Relaxed structures: Pm-3m BaZrO3(100) on C2/m Ga2O3(100)

2 cells of BaZrO3(100) on 2 of Ga2O3(100), with [01-1] along [001]; the film is strained by +2.5% and −2.1% in the plane and +0.2% along its normal. The learned potential PET-MAD placed the film on the substrate, for up to three pairs of terminations. DFT then relaxed up to 6 Å on each side of the interface, with the rest of the substrate held and the rest of the film rigid, and the same atoms of each slab alone.

The interface (10 Ba, 32 Ga, 78 O and 10 Zr atoms), relaxed in r2SCAN+rVV10:
130
Lattice="0 5.807 0 -6.0793 0 0 0 0 56" pbc="T T F"
O -4.562 1.219 6.562
O -1.522 1.219 6.562
O -4.56 4.522 6.58
O -1.52 4.522 6.58
Ga -3.042 5.777 6.839
Ga -0.002 5.777 6.839
Ga -4.56 2.866 7.44
Ga -1.52 2.866 7.44
O -3.04 2.854 8.502
O 0 2.854 8.502
O -3.04 5.8 8.73
O 0 5.8 8.73
Ga -4.559 5.769 9.744
Ga -1.52 5.769 9.744
Ga -3.042 2.958 10.45
Ga -0.002 2.958 10.45
O -4.561 4.153 10.585
O -1.522 4.153 10.585
O -4.561 1.573 10.655
O -1.521 1.573 10.655
O -3.04 2.749 12.474
O 0 2.749 12.474
O -3.04 0.141 12.562
O 0 0.141 12.562
Ga -4.559 1.353 12.642
Ga -1.52 1.353 12.642
Ga -3.04 4.341 13.449
Ga 0 4.341 13.449
O -4.559 4.299 14.488
O -1.52 4.299 14.488
O -4.559 1.485 14.572
O -1.52 1.485 14.572
Ga -3.04 1.442 15.611
Ga 0 1.442 15.611
Ga -4.559 4.431 16.418
Ga -1.52 4.431 16.418
O -3.04 5.643 16.498
O 0 5.643 16.498
O -3.04 3.035 16.586
O 0 3.035 16.586
O -4.559 4.206 18.415
O -1.52 4.206 18.415
O -4.559 1.599 18.503
O -1.52 1.599 18.503
Ga -3.04 2.811 18.583
Ga 0 2.811 18.583
Ga -4.559 5.799 19.391
Ga -1.52 5.799 19.391
O -3.04 5.756 20.429
O 0 5.756 20.429
O -3.04 2.943 20.513
O 0 2.943 20.513
Ga -4.559 2.9 21.552
Ga -1.52 2.9 21.552
Ga -3.04 0.081 22.36
Ga 0 0.081 22.36
O -4.559 1.293 22.44
O -1.52 1.293 22.44
O -4.559 4.492 22.528
O -1.52 4.492 22.528
O -3.041 3.045 24.44
O -0.002 3.048 24.448
O -3.042 5.661 24.36
O 0 5.664 24.357
Ga -4.56 4.253 24.503
Ga -1.522 4.254 24.503
Ga -3.041 1.445 25.346
Ga -0.002 1.443 25.349
O -4.56 1.426 26.382
O -1.523 1.427 26.382
O -4.559 4.376 26.425
O -1.521 4.375 26.424
Ga 0 4.254 27.43
Ga -3.039 4.458 27.435
O -3.04 0.233 28.344
Ga -4.56 1.447 28.346
Ga -1.521 1.448 28.346
O -0.001 2.663 28.319
O 0 0.018 28.463
O -3.039 2.878 28.455
O -4.561 1.455 30.37
O -1.519 1.456 30.371
Zr -3.043 2.988 30.632
Zr -0.003 5.729 30.635
O -4.561 4.357 30.858
O -1.521 4.358 30.86
Ba -3.045 0.018 32.634
Ba -0.003 2.893 32.635
O -6.077 0.209 32.66
O -3.042 2.7 32.658
O -4.57 4.348 34.693
O -1.53 4.367 34.691
Zr -0.003 0.017 34.765
O -4.55 1.444 34.837
O -1.512 1.464 34.835
Zr -3.043 2.893 34.764
Ba -3.041 0.004 36.85
O -0.001 0.004 36.85
O -3.041 2.907 36.85
Ba -0.001 2.907 36.85
Zr -0.001 0.004 38.951
O -4.561 1.456 38.951
O -1.521 1.456 38.951
Zr -3.041 2.907 38.951
O -4.561 4.359 38.951
O -1.521 4.359 38.951
Ba -3.041 0.004 41.051
O -0.001 0.004 41.051
O -3.041 2.907 41.051
Ba -0.001 2.907 41.051
Zr -0.001 0.004 43.152
O -4.561 1.456 43.152
O -1.521 1.456 43.152
Zr -3.041 2.907 43.152
O -4.561 4.359 43.152
O -1.521 4.359 43.152
Ba -3.038 0.005 45.216
O -0.001 0.002 45.239
Ba -6.077 2.909 45.216
O -3.04 2.905 45.239
Zr -6.077 0.005 47.391
O -4.56 1.454 47.364
O -1.524 1.451 47.363
Zr -3.038 2.908 47.391
O -4.564 4.355 47.363
O -1.52 4.357 47.364
Ba -3.029 0.01 49.279
Ba -6.068 2.913 49.279
O -3.047 2.899 49.43
O -0.008 5.802 49.43

The strained slab of Pm-3m BaZrO3(100) alone (10 Ba, 30 O and 10 Zr atoms), relaxed in r2SCAN+rVV10:
50
Lattice="0 5.807 0 -6.0793 0 0 0 0 32" pbc="T T F"
Zr -0.002 0.006 6.638
O -4.558 1.455 6.609
O -1.519 1.456 6.612
Zr -3.042 2.91 6.638
O -4.559 4.36 6.612
O -1.518 4.358 6.609
Ba -3.04 0.008 8.541
Ba 0 2.912 8.541
O -6.078 0.005 8.618
O -3.038 2.908 8.618
Zr -0.003 0.007 10.738
O -4.56 1.456 10.728
O -1.524 1.456 10.729
Zr -3.043 2.91 10.738
O -4.564 4.359 10.729
O -1.52 4.36 10.728
Ba -3.041 0.007 12.811
O -0.001 0.007 12.811
O -3.041 2.911 12.811
Ba -0.001 2.911 12.811
Zr -0.001 0.007 14.912
O -4.561 1.459 14.912
O -1.521 1.459 14.912
Zr -3.041 2.911 14.912
O -4.561 4.362 14.912
O -1.521 4.362 14.912
Ba -3.041 0.007 17.013
O -0.001 0.007 17.013
O -3.041 2.911 17.013
Ba -0.001 2.911 17.013
Zr -0.001 0.007 19.113
O -4.561 1.459 19.113
O -1.521 1.459 19.113
Zr -3.041 2.911 19.113
O -4.561 4.362 19.113
O -1.521 4.362 19.113
Ba -3.038 0.009 21.177
O -0.001 0.005 21.2
Ba -6.077 2.912 21.177
O -3.04 2.909 21.2
O -4.56 1.457 23.325
O -1.524 1.455 23.324
O -4.564 4.358 23.324
O -1.52 4.36 23.325
Zr -6.077 0.008 23.352
Zr -3.038 2.912 23.352
Ba -3.029 0.013 25.24
Ba -6.068 2.917 25.24
O -3.047 2.902 25.391
O -0.008 5.806 25.391

The interface (10 Ba, 32 Ga, 78 O and 10 Zr atoms), relaxed in r2SCAN+rVV10:
130
Lattice="0 5.807 0 -6.0793 0 0 0 0 56" pbc="T T F"
O -4.562 1.219 6.527
O -1.522 1.219 6.527
O -4.56 4.522 6.546
O -1.52 4.522 6.546
Ga -3.042 5.777 6.804
Ga -0.002 5.777 6.804
Ga -4.56 2.866 7.405
Ga -1.52 2.866 7.405
O -3.04 2.854 8.467
O 0 2.854 8.467
O -3.04 5.8 8.695
O 0 5.8 8.695
Ga -4.559 5.769 9.709
Ga -1.52 5.769 9.709
Ga -3.042 2.958 10.415
Ga -0.002 2.958 10.415
O -4.561 1.573 10.62
O -1.521 1.573 10.62
O -4.561 4.153 10.55
O -1.522 4.153 10.55
O -3.04 2.749 12.439
O 0 2.749 12.439
O -3.04 0.141 12.527
O 0 0.141 12.527
Ga -4.559 1.353 12.607
Ga -1.52 1.353 12.607
Ga -3.04 4.341 13.415
Ga 0 4.341 13.415
O -4.559 1.485 14.537
O -1.52 1.485 14.537
O -4.559 4.299 14.453
O -1.52 4.299 14.453
Ga -3.04 1.442 15.576
Ga 0 1.442 15.576
Ga -4.559 4.431 16.384
Ga -1.52 4.431 16.384
O -3.04 5.643 16.464
O 0 5.643 16.464
O -3.04 3.035 16.552
O 0 3.035 16.552
O -4.559 4.206 18.38
O -1.52 4.206 18.38
O -4.559 1.599 18.468
O -1.52 1.599 18.468
Ga -3.04 2.811 18.548
Ga 0 2.811 18.548
Ga -4.559 5.799 19.356
Ga -1.52 5.799 19.356
O -3.04 5.756 20.395
O 0 5.756 20.395
O -3.04 2.943 20.479
O 0 2.943 20.479
Ga -4.559 2.9 21.517
Ga -1.52 2.9 21.517
Ga -3.04 0.081 22.325
Ga 0 0.081 22.325
O -4.559 1.293 22.405
O -1.52 1.293 22.405
O -4.559 4.492 22.493
O -1.52 4.492 22.493
O -6.065 5.666 24.313
O -3.052 5.665 24.316
O -6.064 3.075 24.385
O -3.052 3.08 24.398
Ga -4.561 4.287 24.502
Ga -1.515 4.265 24.486
Ga -6.003 1.465 25.253
Ga -3.114 1.464 25.253
O -1.518 1.431 26.154
O -4.559 1.437 26.375
O -1.51 4.384 26.427
O -4.566 4.38 26.468
Ga -3.021 4.367 27.465
Ga -0.016 4.368 27.502
Ga -1.522 1.453 27.963
O -2.991 0.172 28.427
O -0.047 0.18 28.444
O -2.989 2.745 28.405
O -0.05 2.738 28.421
Ga -4.553 1.464 28.581
O -4.512 1.482 30.541
Ba -4.346 4.389 30.739
O -1.597 4.349 30.801
Ba -1.41 1.506 30.925
Zr -1.432 4.392 32.746
O -3.012 0.026 32.798
O -6.021 0.064 32.765
Zr -4.482 1.485 32.777
O -5.982 2.94 32.77
O -2.974 2.899 32.819
O -4.519 1.476 34.865
Ba -1.454 1.486 34.922
Ba -4.485 4.386 34.895
O -1.466 4.384 34.91
O -6.021 0.03 36.979
O -2.981 0.03 36.979
Zr -4.501 1.482 36.979
O -6.021 2.933 36.979
O -2.981 2.933 36.979
Zr -1.461 4.385 36.979
O -4.501 1.482 39.08
Ba -1.461 1.482 39.08
Ba -4.501 4.385 39.08
O -1.461 4.385 39.08
O -6.021 0.03 41.18
O -2.981 0.03 41.18
Zr -4.501 1.482 41.18
O -6.021 2.933 41.18
O -2.981 2.933 41.18
Zr -1.461 4.385 41.18
O -4.501 1.482 43.281
Ba -1.461 1.482 43.281
Ba -4.501 4.385 43.281
O -1.461 4.385 43.281
O -6.019 0.028 45.364
O -2.982 0.029 45.362
Zr -4.505 1.48 45.355
O -6.021 2.932 45.362
O -2.979 2.932 45.364
Zr -1.465 4.384 45.355
O -4.497 1.48 47.475
O -1.457 4.384 47.475
Ba -1.464 1.482 47.551
Ba -4.504 4.385 47.551
O -6.016 0.027 49.483
O -2.977 0.029 49.479
Zr -4.506 1.479 49.455
O -6.017 2.933 49.479
O -2.976 2.93 49.483
Zr -1.466 4.382 49.455

The strained slab of Pm-3m BaZrO3(100) alone (10 Ba, 30 O and 10 Zr atoms), relaxed in r2SCAN+rVV10:
50
Lattice="0 5.807 0 -6.0793 0 0 0 0 32" pbc="T T F"
O -4.301 1.456 6.617
O -1.647 4.397 6.617
Ba -1.545 1.5 6.739
Ba -4.397 4.415 6.739
O -0.059 0.165 8.614
O -5.889 3.068 8.598
Zr -4.495 1.493 8.651
O -2.85 2.816 8.742
Zr -1.451 4.397 8.651
O -3.098 5.719 8.759
O -4.539 1.495 10.791
Ba -1.456 1.482 10.827
Ba -4.497 4.387 10.826
O -1.408 4.389 10.791
O -6.015 0.034 12.884
O -2.975 0.034 12.884
Zr -4.495 1.486 12.884
O -6.015 2.938 12.884
O -2.975 2.938 12.884
Zr -1.455 4.389 12.884
O -4.495 1.486 14.985
Ba -1.455 1.486 14.985
Ba -4.495 4.389 14.985
O -1.455 4.389 14.985
O -6.015 0.034 17.085
O -2.975 0.034 17.085
Zr -4.495 1.486 17.085
O -6.015 2.938 17.085
O -2.975 2.938 17.085
Zr -1.455 4.389 17.085
O -4.495 1.486 19.186
Ba -1.455 1.486 19.186
Ba -4.495 4.389 19.186
O -1.455 4.389 19.186
O -6.013 0.032 21.269
O -2.976 0.033 21.267
Zr -4.499 1.484 21.26
O -6.016 2.936 21.267
O -2.974 2.936 21.269
Zr -1.459 4.388 21.26
O -4.491 1.484 23.38
O -1.451 4.388 23.38
Ba -1.458 1.486 23.456
Ba -4.498 4.389 23.456
O -6.01 0.031 25.388
O -2.971 0.033 25.384
Zr -4.5 1.483 25.36
O -6.011 2.937 25.384
O -2.97 2.934 25.388
Zr -1.46 4.386 25.36
